Relaxed point defects in Hf15SnO32 (P1)

Each is one defect in a periodic cell, named by the atoms that it adds and removes. Nearby atoms may have rearranged, and its site needn't be the most stable one. Unless it was free, the lattice is the bulk crystal's, which may come from another functional.

One O vacancy (Hf30O63Sn2), relaxed in r2SCAN:
95
Lattice="7.2015 -7.4251 0.0175 -7.6106 -7.3947 0.0127 13.4097 -8.5801 -10.0769" pbc="T T T"
Hf 9.397 -19.604 -10.049
Hf 13.076 -15.988 -9.989
Hf 16.704 -15.653 -10.01
O 12.893 -21.288 -9.184
O 14.856 -19.489 -9.199
O 9.292 -17.571 -9.179
O 16.728 -17.591 -9.186
O 11.219 -15.794 -9.151
O 18.639 -15.786 -9.213
O 13.114 -13.905 -9.247
O 15.052 -12.082 -9.21
O 14.867 -15.876 -8.858
O 11.049 -19.59 -8.661
O 12.878 -17.692 -8.661
O 7.439 -15.874 -8.686
O 9.291 -13.968 -8.669
O 16.703 -13.977 -8.666
O 11.27 -12.187 -8.69
O 13.098 -10.267 -8.696
Hf 7.537 -17.814 -7.784
Hf 3.955 -14.095 -7.782
Hf 11.325 -14.112 -7.783
Hf 7.346 -13.812 -7.804
Hf 14.747 -13.808 -7.816
Hf 7.75 -10.424 -7.819
Hf 11.171 -10.136 -7.793
Hf 10.939 -17.542 -7.739
O 5.642 -14.562 -6.762
O 13.045 -14.569 -6.789
O 6.959 -12.098 -6.785
O 14.35 -12.115 -6.775
O 9.45 -10.873 -6.797
O 10.757 -8.405 -6.79
O 9.236 -18.287 -6.746
O 10.55 -15.812 -6.731
O 6.791 -17.027 -6.056
O 8.106 -14.587 -6.066
O 10.589 -13.335 -6.059
O 11.916 -10.888 -6.064
O 6.968 -9.61 -6.135
O 8.31 -7.202 -6.113
O 3.198 -13.335 -6.046
O 4.519 -10.896 -6.049
Hf 6.597 -7.944 -5.055
Hf 6.013 -18.709 -4.999
Hf 6.409 -15.279 -4.972
Hf 2.392 -15.02 -5.022
Hf 9.779 -15.007 -4.998
Hf 2.802 -11.617 -5.005
Hf 10.172 -11.615 -5.014
Hf 6.252 -11.381 -4.971
O 8.261 -11.318 -4.294
O 6.251 -13.297 -4.169
O 0.854 -11.419 -4.194
O 2.719 -9.556 -4.163
O 10.142 -9.562 -4.154
O 4.657 -7.734 -4.158
O 6.547 -5.861 -4.16
O 4.433 -15.171 -4.142
O 6.283 -9.657 -3.653
O 8.258 -7.886 -3.655
O 2.687 -5.904 -3.657
O 2.45 -13.353 -3.624
O 4.444 -11.57 -3.598
O -1.104 -9.629 -3.628
O 0.886 -7.874 -3.619
O 4.674 -4.166 -3.649
Hf 4.591 -13.529 -2.764
Hf 8.364 -9.871 -2.799
Hf 0.964 -9.834 -2.78
Hf -3.048 -9.492 -2.766
Hf 4.352 -9.519 -2.78
Hf 4.745 -6.097 -2.794
Sn 0.536 -13.279 -2.746
Sn 1.06 -6.072 -2.223
O 0.145 -11.53 -1.751
O 0.356 -4.135 -1.793
O 2.647 -10.294 -1.73
O -3.463 -7.803 -1.725
O 3.84 -7.795 -1.749
O -1.002 -6.646 -1.674
O 6.409 -6.598 -1.719
O 2.852 -2.874 -1.743
O 1.284 -14.019 -1.002
O 3.807 -12.772 -1
O -2.292 -10.293 -1.016
O 5.102 -10.276 -1.021
O 7.588 -9.087 -1.039
O 0.233 -9.04 -1.01
O 3.929 -5.364 -1.038
Hf -0.412 -14.786 0.03
Hf 3.397 -11.067 0.011
Hf -0.596 -10.772 0.007
Hf -4.217 -7.037 0.008
Hf -0.397 -3.351 -0.036
